Relaxed structures from a DFT study of PhSH adsorbed on bare RuO2(110)

They can include metastable forms and reference structures, such as a clean host or a free molecule. Learned potentials proposed many of the starting structures, and made any amorphous part.

A slab (C6H6O72Ru36S, net moment 10.2 μB), relaxed in r2SCAN+rVV10 with the first 36 atoms held:
121
Lattice="11.253 0 0 -4.1649 10.4539 0 0 0 30" pbc="T T F"
O 0 0 5
O 8.683 1.742 5
O 6.114 3.484 5
O 3.544 5.227 5
O 0.975 6.969 5
O -1.594 8.711 5
O 2.367 0.725 6.229
Ru 4.341 0.871 6.229
Ru 9.967 0.871 6.229
O 6.316 1.017 6.229
O -0.202 2.467 6.229
Ru 1.772 2.613 6.229
Ru 7.398 2.613 6.229
O 3.747 2.759 6.229
O 8.481 4.21 6.229
Ru -0.797 4.356 6.229
Ru 4.829 4.356 6.229
O 1.177 4.501 6.229
O 5.911 5.952 6.229
Ru 2.26 6.098 6.229
Ru 7.886 6.098 6.229
O -1.392 6.244 6.229
O 3.342 7.694 6.229
Ru -0.31 7.84 6.229
Ru 5.316 7.84 6.229
O 7.29 7.986 6.229
O 0.773 9.436 6.229
Ru -2.879 9.582 6.229
Ru 2.747 9.582 6.229
O 4.721 9.728 6.229
O 0 0 7.457
O 8.683 1.742 7.457
O 6.114 3.484 7.457
O 3.544 5.227 7.457
O 0.975 6.969 7.457
O -1.594 8.711 7.457
O 4.341 0.869 8.099
O 1.768 2.614 8.102
O -0.8 4.355 8.11
O 7.89 6.092 8.106
O 5.317 7.839 8.101
O 2.745 9.582 8.099
Ru 3.055 1.741 9.321
Ru 0.481 3.487 9.332
Ru 9.166 5.228 9.349
Ru 6.611 6.959 9.328
Ru 4.031 8.709 9.319
Ru 1.461 10.452 9.325
O 1.974 0.145 9.375
O 6.708 1.595 9.381
Ru 8.683 1.74 9.413
O -0.596 1.886 9.38
O 4.137 3.336 9.373
Ru 6.111 3.483 9.415
O 8.086 3.629 9.388
O 1.57 5.08 9.379
Ru 3.545 5.224 9.413
O 5.519 5.37 9.375
O -1.001 6.823 9.384
Ru 0.974 6.967 9.414
O 2.949 7.113 9.377
O 7.684 8.563 9.373
Ru -1.597 8.711 9.416
O 0.378 8.856 9.381
O 5.114 10.305 9.375
Ru -4.165 10.451 9.412
O 4.339 0.87 10.564
O 1.772 2.611 10.559
O -0.794 4.358 10.588
O 7.883 6.104 10.578
O 5.319 7.836 10.551
O 2.745 9.58 10.564
O 8.684 1.725 11.338
O 6.095 3.485 11.343
O 3.547 5.217 11.342
O 0.982 6.969 11.338
O -1.604 8.717 11.342
O -4.161 10.449 11.341
Ru 4.338 0.868 12.414
Ru 1.776 2.607 12.409
Ru 5.311 7.84 12.399
Ru 2.742 9.58 12.415
O 8.489 4.211 12.542
Ru -0.796 4.35 12.471
Ru 7.889 6.098 12.496
O 2.38 0.738 12.631
O 6.298 0.998 12.61
O -0.182 2.471 12.596
Ru 7.397 2.61 12.62
O 3.734 2.738 12.631
O 1.175 4.476 12.596
O 5.904 5.978 12.604
O -1.394 6.224 12.565
O 3.353 7.709 12.611
Ru -0.318 7.832 12.638
O 7.264 7.976 12.6
O 0.777 9.454 12.616
O 4.707 9.704 12.613
Ru 9.976 0.86 12.655
Ru 4.822 4.362 12.668
Ru 2.261 6.089 12.653
Ru -2.889 9.575 12.669
O 8.676 1.72 13.756
O 6.125 3.503 13.785
O 3.542 5.224 13.794
O 0.984 6.973 13.752
O -1.615 8.688 13.78
O -4.164 10.452 13.793
H 9.345 3.39 14.733
H 7.239 4.737 14.883
S 7.846 5.959 14.955
C -1.261 4.182 15.101
H 0.418 2.868 15.271
C -1.766 5.456 15.407
C 0.051 3.87 15.471
C -0.97 6.399 16.043
C 0.855 4.812 16.098
H -1.359 7.389 16.246
H 1.88 4.573 16.352
C 0.338 6.069 16.383
H 0.962 6.814 16.859

A slab (C6H6O72Ru36S, net moment 9 μB), relaxed in r2SCAN+rVV10 with the first 36 atoms held:
121
Lattice="11.253 0 0 -4.1649 10.4539 0 0 0 30" pbc="T T F"
O 0 0 5
O 8.683 1.742 5
O 6.114 3.484 5
O 3.544 5.227 5
O 0.975 6.969 5
O -1.594 8.711 5
O 2.367 0.725 6.229
Ru 4.341 0.871 6.229
Ru 9.967 0.871 6.229
O 6.316 1.017 6.229
O -0.202 2.467 6.229
Ru 1.772 2.613 6.229
Ru 7.398 2.613 6.229
O 3.747 2.759 6.229
O 8.481 4.21 6.229
Ru -0.797 4.356 6.229
Ru 4.829 4.356 6.229
O 1.177 4.501 6.229
O 5.911 5.952 6.229
Ru 2.26 6.098 6.229
Ru 7.886 6.098 6.229
O -1.392 6.244 6.229
O 3.342 7.694 6.229
Ru -0.31 7.84 6.229
Ru 5.316 7.84 6.229
O 7.29 7.986 6.229
O 0.773 9.436 6.229
Ru -2.879 9.582 6.229
Ru 2.747 9.582 6.229
O 4.721 9.728 6.229
O 0 0 7.457
O 8.683 1.742 7.457
O 6.114 3.484 7.457
O 3.544 5.227 7.457
O 0.975 6.969 7.457
O -1.594 8.711 7.457
O 4.337 0.866 8.104
O 1.772 2.611 8.105
O -0.796 4.359 8.1
O 7.888 6.101 8.101
O 5.317 7.836 8.1
O 2.742 9.578 8.104
Ru 5.614 0.003 9.334
Ru 3.065 1.733 9.335
Ru 0.488 3.487 9.323
Ru -2.081 5.228 9.327
Ru 6.603 6.97 9.328
Ru 4.031 8.708 9.32
Ru 11.248 0.002 9.412
O 1.971 0.144 9.393
O 6.706 1.594 9.368
Ru 8.68 1.743 9.408
O -0.599 1.891 9.377
O 4.144 3.333 9.375
Ru 6.117 3.481 9.411
O 8.09 3.631 9.371
O 1.575 5.079 9.386
Ru 3.55 5.221 9.413
O 5.524 5.37 9.38
O -0.999 6.822 9.386
Ru 0.975 6.967 9.42
O 2.951 7.11 9.389
O 7.68 8.568 9.389
Ru -1.597 8.709 9.423
O 0.376 8.855 9.389
O 5.109 10.308 9.373
O 2.746 9.581 10.543
O 4.343 0.875 10.579
O 1.773 2.612 10.553
O -0.797 4.359 10.569
O 7.889 6.1 10.569
O 5.317 7.839 10.569
O 8.668 1.751 11.34
O 6.13 3.467 11.34
O 11.204 0.022 11.354
O 3.583 5.2 11.354
O 0.976 6.949 11.353
O -1.609 8.704 11.355
Ru 1.761 2.618 12.405
Ru -0.802 4.361 12.421
Ru 7.887 6.1 12.42
Ru 5.321 7.832 12.422
Ru 2.743 9.563 12.395
Ru 4.329 0.857 12.499
O 0.778 9.418 12.493
O 2.336 0.744 12.563
O 6.312 0.967 12.595
O -0.204 2.5 12.636
O 3.716 2.736 12.606
O 8.49 4.233 12.635
O 1.176 4.493 12.601
O 5.942 5.96 12.646
Ru 2.319 6.054 12.604
O -1.399 6.244 12.623
O 3.353 7.683 12.592
Ru -0.305 7.838 12.564
O 7.285 7.987 12.615
Ru -2.941 9.633 12.597
O 4.692 9.7 12.638
Ru 9.929 0.889 12.693
Ru 7.392 2.596 12.665
Ru 4.852 4.32 12.685
O 11.186 0.046 13.793
O 8.649 1.742 13.833
O 6.107 3.423 13.828
O 3.608 5.182 13.788
O 1.003 6.944 13.868
O -1.581 8.774 13.855
S 4.354 0.855 14.98
H 5.681 1.054 15.125
C -1.233 8.965 15.234
C 1.079 7.297 15.27
H 2.248 9.203 15.318
C 0.156 9.567 15.296
C 1.241 8.791 15.352
H 1.951 6.777 15.676
H -1.975 9.648 15.662
C -0.202 6.833 15.905
C -1.276 7.614 15.894
H -0.241 5.816 16.279
H -2.24 7.272 16.255

A slab (C6H6O72Ru36S, net moment 9.5 μB), relaxed in r2SCAN+rVV10 with the first 36 atoms held:
121
Lattice="11.253 0 0 -4.1649 10.4539 0 0 0 30" pbc="T T F"
O 0 0 5
O 8.683 1.742 5
O 6.114 3.484 5
O 3.544 5.227 5
O 0.975 6.969 5
O -1.594 8.711 5
O 2.367 0.725 6.229
Ru 4.341 0.871 6.229
Ru 9.967 0.871 6.229
O 6.316 1.017 6.229
O -0.202 2.467 6.229
Ru 1.772 2.613 6.229
Ru 7.398 2.613 6.229
O 3.747 2.759 6.229
O 8.481 4.21 6.229
Ru -0.797 4.356 6.229
Ru 4.829 4.356 6.229
O 1.177 4.501 6.229
O 5.911 5.952 6.229
Ru 2.26 6.098 6.229
Ru 7.886 6.098 6.229
O -1.392 6.244 6.229
O 3.342 7.694 6.229
Ru -0.31 7.84 6.229
Ru 5.316 7.84 6.229
O 7.29 7.986 6.229
O 0.773 9.436 6.229
Ru -2.879 9.582 6.229
Ru 2.747 9.582 6.229
O 4.721 9.728 6.229
O 0 0 7.457
O 8.683 1.742 7.457
O 6.114 3.484 7.457
O 3.544 5.227 7.457
O 0.975 6.969 7.457
O -1.594 8.711 7.457
O 4.334 0.87 8.107
O 1.774 2.608 8.11
O -0.793 4.355 8.102
O 7.888 6.101 8.099
O 5.317 7.841 8.099
O 2.743 9.581 8.101
Ru 5.606 0.008 9.337
Ru 0.496 3.479 9.334
Ru -2.08 5.228 9.322
Ru 6.602 6.971 9.325
Ru 4.029 8.712 9.319
Ru 11.249 0.001 9.41
O 1.973 0.146 9.392
O 6.704 1.595 9.369
Ru 3.065 1.734 9.357
Ru 8.678 1.744 9.409
O -0.598 1.89 9.38
O 4.142 3.335 9.377
Ru 6.115 3.484 9.411
O 8.088 3.633 9.37
O 1.574 5.079 9.379
Ru 3.549 5.224 9.41
O 5.523 5.373 9.374
O -0.998 6.821 9.381
Ru 0.977 6.967 9.412
O 2.952 7.113 9.377
O 7.68 8.566 9.383
Ru -1.596 8.71 9.425
O 0.377 8.856 9.384
O 5.109 10.31 9.374
O 4.349 0.87 10.596
O 1.775 2.618 10.589
O -0.796 4.356 10.56
O 7.887 6.098 10.565
O 5.316 7.841 10.566
O 2.738 9.581 10.552
O 11.218 0.011 11.339
O 8.661 1.753 11.335
O 6.12 3.481 11.336
O 3.562 5.22 11.331
O 0.995 6.96 11.346
O -1.598 8.692 11.343
Ru -0.799 4.36 12.41
Ru 7.886 6.098 12.415
Ru 5.316 7.84 12.417
Ru 2.741 9.577 12.399
O 2.349 0.719 12.514
Ru 1.77 2.606 12.484
Ru 4.33 0.866 12.575
O 6.314 0.983 12.606
O -0.21 2.493 12.595
O 3.73 2.745 12.579
O 8.493 4.234 12.633
Ru 4.83 4.342 12.65
O 1.165 4.482 12.594
O 5.931 5.971 12.625
O -1.398 6.237 12.61
O 3.359 7.71 12.619
Ru -0.277 7.819 12.602
O 7.285 7.976 12.606
O 0.786 9.425 12.591
Ru -2.911 9.601 12.577
O 4.694 9.712 12.613
Ru 9.936 0.889 12.665
Ru 7.388 2.607 12.67
Ru 2.277 6.077 12.667
O 11.197 0.013 13.744
O 8.671 1.761 13.806
O 6.112 3.482 13.79
O 3.571 5.227 13.78
O 1.014 6.934 13.758
O -1.603 8.708 13.889
H -1.192 9.341 14.511
H 1.331 1.284 14.638
S 4.254 0.829 14.914
C 1.817 2.185 15.004
H -0.049 3.222 15.194
C 3.188 2.165 15.35
C 1.014 3.256 15.42
C 3.717 3.224 16.084
C 1.552 4.313 16.133
H 4.771 3.223 16.329
H 0.934 5.152 16.426
C 2.903 4.283 16.468
H 3.337 5.108 17.021

A slab (C6H6O72Ru36S, net moment 4.6 μB), relaxed in rev-vdW-DF2 with the first 36 atoms held:
121
Lattice="11.316 0 0 -4.1882 10.5124 0 0 0 30.168" pbc="T T F"
O 0 0 5.028
O 8.732 1.752 5.028
O 6.148 3.503 5.028
O 3.564 5.256 5.028
O 0.981 7.008 5.028
O -1.603 8.76 5.028
O 2.38 0.729 6.264
Ru 4.365 0.876 6.264
Ru 10.023 0.876 6.264
O 6.351 1.023 6.264
O -0.203 2.481 6.264
Ru 1.782 2.628 6.264
Ru 7.439 2.628 6.264
O 3.768 2.775 6.264
O 8.528 4.234 6.264
Ru -0.802 4.38 6.264
Ru 4.856 4.38 6.264
O 1.184 4.526 6.264
O 5.944 5.985 6.264
Ru 2.273 6.132 6.264
Ru 7.93 6.132 6.264
O -1.4 6.279 6.264
O 3.361 7.737 6.264
Ru -0.312 7.884 6.264
Ru 5.346 7.884 6.264
O 7.331 8.031 6.264
O 0.777 9.489 6.264
Ru -2.895 9.636 6.264
Ru 2.762 9.636 6.264
O 4.747 9.783 6.264
O 0 0 7.499
O 8.732 1.752 7.499
O 6.148 3.503 7.499
O 3.564 5.256 7.499
O 0.981 7.008 7.499
O -1.603 8.76 7.499
O 4.367 0.876 8.157
O 1.777 2.63 8.16
O -0.803 4.382 8.168
O 7.935 6.129 8.166
O 5.347 7.885 8.16
O 2.763 9.636 8.157
Ru 5.66 0 9.374
O 1.982 0.14 9.425
O 6.75 1.613 9.429
Ru 3.074 1.754 9.37
O -0.605 1.892 9.433
O 4.168 3.364 9.425
Ru 0.482 3.51 9.382
Ru 6.148 3.504 9.449
O 8.129 3.647 9.433
O 1.585 5.118 9.43
Ru 9.217 5.263 9.4
O 5.548 5.395 9.426
O -1 6.871 9.431
Ru 0.981 7.009 9.45
Ru 6.653 6.997 9.383
O 2.962 7.147 9.43
O 7.734 8.618 9.424
Ru 4.056 8.76 9.37
O 0.377 8.9 9.429
O 5.148 10.374 9.428
Ru 8.731 1.754 9.454
Ru 3.567 5.255 9.456
Ru -1.604 8.762 9.455
Ru -4.186 10.511 9.45
O 4.366 0.875 10.599
O 1.786 2.632 10.597
O -0.801 4.386 10.624
O 7.929 6.138 10.635
O 5.351 7.877 10.589
O 2.764 9.641 10.604
O 8.744 1.736 11.393
O 6.137 3.506 11.381
O 3.554 5.261 11.397
O 0.981 7.011 11.378
O -1.607 8.762 11.386
O -4.179 10.503 11.382
Ru 4.364 0.875 12.471
Ru 1.791 2.629 12.476
Ru -0.805 4.381 12.546
Ru 5.349 7.878 12.462
Ru 2.762 9.641 12.484
O 2.394 0.755 12.634
O 6.333 1.014 12.62
O -0.178 2.5 12.612
Ru 7.446 2.626 12.647
O 3.767 2.754 12.628
O 8.532 4.232 12.565
O 1.173 4.5 12.621
O 5.947 6.003 12.626
Ru 7.938 6.123 12.619
O -1.398 6.257 12.614
O 3.383 7.765 12.627
O 7.302 8.015 12.627
O 0.793 9.514 12.627
O 4.737 9.753 12.623
Ru 10.042 0.867 12.681
Ru 4.856 4.386 12.669
Ru 2.264 6.135 12.684
Ru -0.316 7.879 12.679
Ru -2.907 9.631 12.701
O 8.725 1.733 13.743
O 0.011 0.019 13.82
O 3.554 5.251 13.751
O 1.005 7.04 13.787
O -1.599 8.767 13.775
O 6.15 3.493 14.019
H 6.616 4.159 14.583
H 9.406 3.457 14.723
C -1.226 4.248 15.045
S 7.955 6.072 14.968
H 0.413 2.859 15.242
C -1.726 5.535 15.384
C 0.073 3.878 15.452
C 0.888 4.772 16.136
C -0.902 6.419 16.089
H -1.271 7.418 16.325
H 1.903 4.492 16.419
C 0.389 6.038 16.455
H 1.023 6.751 16.985

A slab (C6H6O72Ru36S, net moment 7.9 μB), relaxed in vdW-DF2 with the first 36 atoms held:
121
Lattice="11.6063 0 0 -4.2956 10.7821 0 0 0 30.942" pbc="T T F"
O 0 0 5.157
O 8.956 1.797 5.157
O 6.306 3.593 5.157
O 3.655 5.391 5.157
O 1.006 7.188 5.157
O -1.644 8.985 5.157
O 2.441 0.748 6.425
Ru 4.477 0.898 6.425
Ru 10.28 0.898 6.425
O 6.514 1.049 6.425
O -0.208 2.545 6.425
Ru 1.828 2.695 6.425
Ru 7.63 2.695 6.425
O 3.865 2.846 6.425
O 8.747 4.342 6.425
Ru -0.822 4.493 6.425
Ru 4.981 4.493 6.425
O 1.214 4.642 6.425
O 6.097 6.139 6.425
Ru 2.331 6.29 6.425
Ru 8.134 6.29 6.425
O -1.436 6.44 6.425
O 3.447 7.936 6.425
Ru -0.32 8.086 6.425
Ru 5.483 8.086 6.425
O 7.519 8.237 6.425
O 0.797 9.732 6.425
Ru -2.969 9.883 6.425
Ru 2.833 9.883 6.425
O 4.869 10.034 6.425
O 0 0 7.691
O 8.956 1.797 7.691
O 6.306 3.593 7.691
O 3.655 5.391 7.691
O 1.006 7.188 7.691
O -1.644 8.985 7.691
O 4.478 0.897 8.367
O 1.825 2.695 8.368
O -0.825 4.493 8.375
O 8.136 6.286 8.373
O 5.484 8.084 8.369
O 2.832 9.883 8.367
Ru 5.803 -0.001 9.619
Ru 3.152 1.796 9.616
Ru 0.499 3.596 9.621
Ru 9.451 5.395 9.637
Ru 6.819 7.179 9.625
Ru 4.157 8.984 9.613
O 2.033 0.146 9.671
O 6.923 1.651 9.674
Ru 8.957 1.795 9.699
O -0.617 1.943 9.672
O 4.271 3.447 9.669
Ru 6.303 3.593 9.7
O 8.337 3.74 9.679
O 1.622 5.244 9.67
Ru 3.656 5.39 9.698
O 5.691 5.536 9.671
O -1.029 7.043 9.675
Ru 1.005 7.187 9.698
O 3.039 7.333 9.67
O 7.928 8.836 9.669
Ru -1.646 8.985 9.7
O 0.387 9.13 9.675
O 5.277 10.634 9.669
Ru -4.296 10.78 9.698
O 4.477 0.898 10.883
O 1.828 2.694 10.882
O -0.819 4.495 10.894
O 8.133 6.295 10.901
O 5.486 8.084 10.873
O 2.832 9.883 10.884
O 8.959 1.786 11.677
O 6.294 3.595 11.68
O 3.654 5.387 11.679
O 1.01 7.185 11.675
O -1.652 8.986 11.68
O 7.311 10.779 11.679
Ru 4.476 0.896 12.8
Ru 1.829 2.692 12.801
Ru -0.823 4.488 12.829
Ru 5.48 8.086 12.787
Ru 2.829 9.882 12.804
O 8.761 4.348 12.926
Ru 8.136 6.288 12.894
O -1.44 6.415 12.946
O 2.457 0.77 12.982
Ru 10.286 0.891 13.033
O 6.495 1.027 12.962
O -0.188 2.561 12.964
Ru 7.629 2.692 13
O 3.847 2.819 12.981
Ru 4.974 4.496 13.041
O 1.204 4.612 12.966
O 6.094 6.17 12.974
Ru 2.333 6.282 13.03
O 3.466 7.957 12.967
Ru -0.326 8.08 13.01
O 7.488 8.22 12.973
O 0.806 9.756 12.966
Ru -2.979 9.878 13.043
O 4.853 10.004 12.969
O 8.951 1.782 14.141
O 1.021 7.199 14.129
O 0.004 0.005 14.177
O 6.314 3.613 14.167
O 3.651 5.384 14.179
O -1.664 8.966 14.161
H 9.553 3.565 15.387
H 7.471 4.966 15.473
S 8.082 6.182 15.452
C -1.398 4.348 15.746
H 0.267 3.01 15.982
C -1.869 5.66 15.961
C -0.083 4.026 16.125
C -1.041 6.632 16.532
C 0.753 4.997 16.686
H -1.401 7.644 16.667
H 1.773 4.752 16.948
C 0.269 6.294 16.89
H 0.914 7.053 17.31

A slab (C6H6O72Ru36S, net moment 4.5 μB), relaxed in rev-vdW-DF2 with the first 36 atoms held:
121
Lattice="11.316 0 0 -4.1882 10.5124 0 0 0 30.168" pbc="T T F"
O 0 0 5.028
O 8.732 1.752 5.028
O 6.148 3.503 5.028
O 3.564 5.256 5.028
O 0.981 7.008 5.028
O -1.603 8.76 5.028
O 2.38 0.729 6.264
Ru 4.365 0.876 6.264
Ru 10.023 0.876 6.264
O 6.351 1.023 6.264
O -0.203 2.481 6.264
Ru 1.782 2.628 6.264
Ru 7.439 2.628 6.264
O 3.768 2.775 6.264
O 8.528 4.234 6.264
Ru -0.802 4.38 6.264
Ru 4.856 4.38 6.264
O 1.184 4.526 6.264
O 5.944 5.985 6.264
Ru 2.273 6.132 6.264
Ru 7.93 6.132 6.264
O -1.4 6.279 6.264
O 3.361 7.737 6.264
Ru -0.312 7.884 6.264
Ru 5.346 7.884 6.264
O 7.331 8.031 6.264
O 0.777 9.489 6.264
Ru -2.895 9.636 6.264
Ru 2.762 9.636 6.264
O 4.747 9.783 6.264
O 0 0 7.499
O 8.732 1.752 7.499
O 6.148 3.503 7.499
O 3.564 5.256 7.499
O 0.981 7.008 7.499
O -1.603 8.76 7.499
O 4.36 0.878 8.166
O 1.783 2.626 8.168
O -0.799 4.375 8.16
O 7.929 6.132 8.157
O 5.345 7.883 8.157
O 2.762 9.636 8.16
Ru 5.641 0.008 9.383
O 1.983 0.139 9.433
O 6.747 1.612 9.424
Ru 3.081 1.748 9.4
Ru 8.729 1.752 9.45
O -0.603 1.889 9.433
O 4.169 3.363 9.431
Ru 0.497 3.497 9.382
O 8.128 3.643 9.426
O 1.583 5.116 9.429
Ru -2.093 5.255 9.37
Ru 3.564 5.255 9.45
O 5.544 5.394 9.43
O -1.002 6.867 9.424
Ru 6.637 7.008 9.374
O 2.958 7.147 9.43
O 7.732 8.618 9.428
Ru -1.604 8.758 9.449
Ru 4.053 8.76 9.37
O 0.374 8.901 9.428
O 5.147 10.372 9.426
Ru 6.149 3.503 9.456
Ru 0.977 7.009 9.456
Ru -4.187 10.51 9.454
O 4.371 0.875 10.635
O 1.786 2.629 10.625
O -0.801 4.383 10.597
O 7.929 6.129 10.599
O 5.348 7.886 10.604
O 2.752 9.636 10.588
O 11.294 0 11.392
O 8.717 1.754 11.381
O 6.148 3.498 11.387
O 3.564 5.253 11.378
O 0.986 6.996 11.397
O -1.6 8.746 11.381
Ru 1.78 2.62 12.546
Ru -0.806 4.383 12.476
Ru 7.926 6.125 12.471
Ru 5.348 7.881 12.483
Ru 2.753 9.632 12.462
O 2.376 0.727 12.564
Ru 4.353 0.875 12.62
O 6.346 0.984 12.627
O -0.199 2.507 12.61
O 3.743 2.763 12.616
O 8.545 4.25 12.633
O 1.16 4.502 12.623
O 5.958 6.005 12.626
O -1.422 6.265 12.629
O 3.376 7.763 12.626
O 7.327 8.005 12.621
O 0.79 9.493 12.626
Ru -2.904 9.636 12.646
O 4.72 9.758 12.624
Ru 10.005 0.885 12.681
Ru 7.439 2.61 12.7
Ru 4.847 4.371 12.68
Ru 2.277 6.119 12.685
Ru -0.308 7.88 12.669
O 0.977 6.991 13.749
O 7.108 10.493 13.74
O 8.744 1.766 13.826
O 6.15 3.506 13.768
O 3.582 5.287 13.794
O -1.618 8.752 14.018
H -1.171 9.432 14.582
H 1.333 1.237 14.718
S 4.299 0.87 14.969
C 1.809 2.167 15.045
H -0.093 3.163 15.242
C 3.188 2.184 15.387
C 0.978 3.23 15.455
C 3.697 3.276 16.099
C 1.5 4.317 16.145
H 4.761 3.306 16.338
H 0.859 5.152 16.43
C 2.859 4.328 16.468
H 3.281 5.18 17.004

A slab (C6H6O72Ru36S, net moment 7.4 μB), relaxed in vdW-DF2 with the first 36 atoms held:
121
Lattice="11.6063 0 0 -4.2956 10.7821 0 0 0 30.942" pbc="T T F"
O 0 0 5.157
O 8.956 1.797 5.157
O 6.306 3.593 5.157
O 3.655 5.391 5.157
O 1.006 7.188 5.157
O -1.644 8.985 5.157
O 2.441 0.748 6.425
Ru 4.477 0.898 6.425
Ru 10.28 0.898 6.425
O 6.514 1.049 6.425
O -0.208 2.545 6.425
Ru 1.828 2.695 6.425
Ru 7.63 2.695 6.425
O 3.865 2.846 6.425
O 8.747 4.342 6.425
Ru -0.822 4.493 6.425
Ru 4.981 4.493 6.425
O 1.214 4.642 6.425
O 6.097 6.139 6.425
Ru 2.331 6.29 6.425
Ru 8.134 6.29 6.425
O -1.436 6.44 6.425
O 3.447 7.936 6.425
Ru -0.32 8.086 6.425
Ru 5.483 8.086 6.425
O 7.519 8.237 6.425
O 0.797 9.732 6.425
Ru -2.969 9.883 6.425
Ru 2.833 9.883 6.425
O 4.869 10.034 6.425
O 0 0 7.691
O 8.956 1.797 7.691
O 6.306 3.593 7.691
O 3.655 5.391 7.691
O 1.006 7.188 7.691
O -1.644 8.985 7.691
O 4.474 0.899 8.378
O 1.829 2.693 8.377
O -0.819 4.492 8.369
O 8.135 6.292 8.367
O 5.484 8.088 8.367
O 2.832 9.883 8.369
Ru 5.784 0.01 9.634
Ru 3.165 1.789 9.647
Ru 0.51 3.589 9.622
Ru -2.145 5.392 9.617
Ru 6.809 7.19 9.621
Ru 4.156 8.986 9.613
Ru -0.001 0.001 9.694
O 2.037 0.145 9.682
O 6.918 1.651 9.669
Ru 8.953 1.798 9.695
O -0.617 1.944 9.67
O 4.275 3.445 9.675
Ru 6.308 3.594 9.697
O 8.34 3.741 9.667
O 1.625 5.243 9.669
Ru 3.658 5.39 9.695
O 5.691 5.537 9.67
O -1.027 7.042 9.675
Ru 1.007 7.187 9.696
O 3.041 7.333 9.667
O 7.929 8.839 9.677
Ru -1.645 8.984 9.708
O 0.385 9.133 9.677
O 5.275 10.638 9.667
O 4.481 0.894 10.924
O 1.831 2.695 10.899
O -0.82 4.495 10.881
O 8.134 6.29 10.883
O 5.485 8.089 10.886
O 2.822 9.883 10.873
O 11.581 0.015 11.674
O 8.946 1.803 11.672
O 6.311 3.592 11.674
O 3.662 5.391 11.667
O 1.028 7.178 11.679
O -1.642 8.975 11.692
Ru 1.83 2.692 12.846
Ru -0.821 4.499 12.801
Ru 8.137 6.293 12.799
Ru 5.487 8.089 12.808
Ru 2.827 9.882 12.787
O 2.431 0.747 12.909
O -1.444 6.431 12.95
O 7.516 8.226 12.946
Ru 4.464 0.896 12.973
Ru 10.263 0.914 13.033
O 6.513 1.009 12.967
O -0.198 2.578 12.965
Ru 7.627 2.688 13.031
O 3.839 2.837 12.951
O 8.77 4.371 12.978
Ru 4.981 4.487 13.007
O 1.194 4.62 12.963
O 6.118 6.166 12.966
Ru 2.343 6.28 13.036
O 3.465 7.968 12.973
Ru -0.286 8.064 12.986
O 0.814 9.728 12.97
Ru -3.001 9.902 12.965
O 4.843 10.012 12.967
O 6.309 3.594 14.134
O 3.671 5.416 14.146
O 1.022 7.153 14.136
O 7.274 10.781 14.119
O 8.965 1.81 14.176
O -1.672 8.95 14.331
H -1.265 9.548 14.989
H 1.48 1.259 15.232
S 4.455 0.908 15.369
C 1.938 2.168 15.596
H 0.039 3.148 15.849
C 3.334 2.219 15.859
C 1.107 3.223 16.023
C 3.861 3.328 16.539
H 4.926 3.384 16.723
C 1.646 4.331 16.679
C 3.021 4.372 16.941
H 1.008 5.151 16.982
H 3.448 5.231 17.443
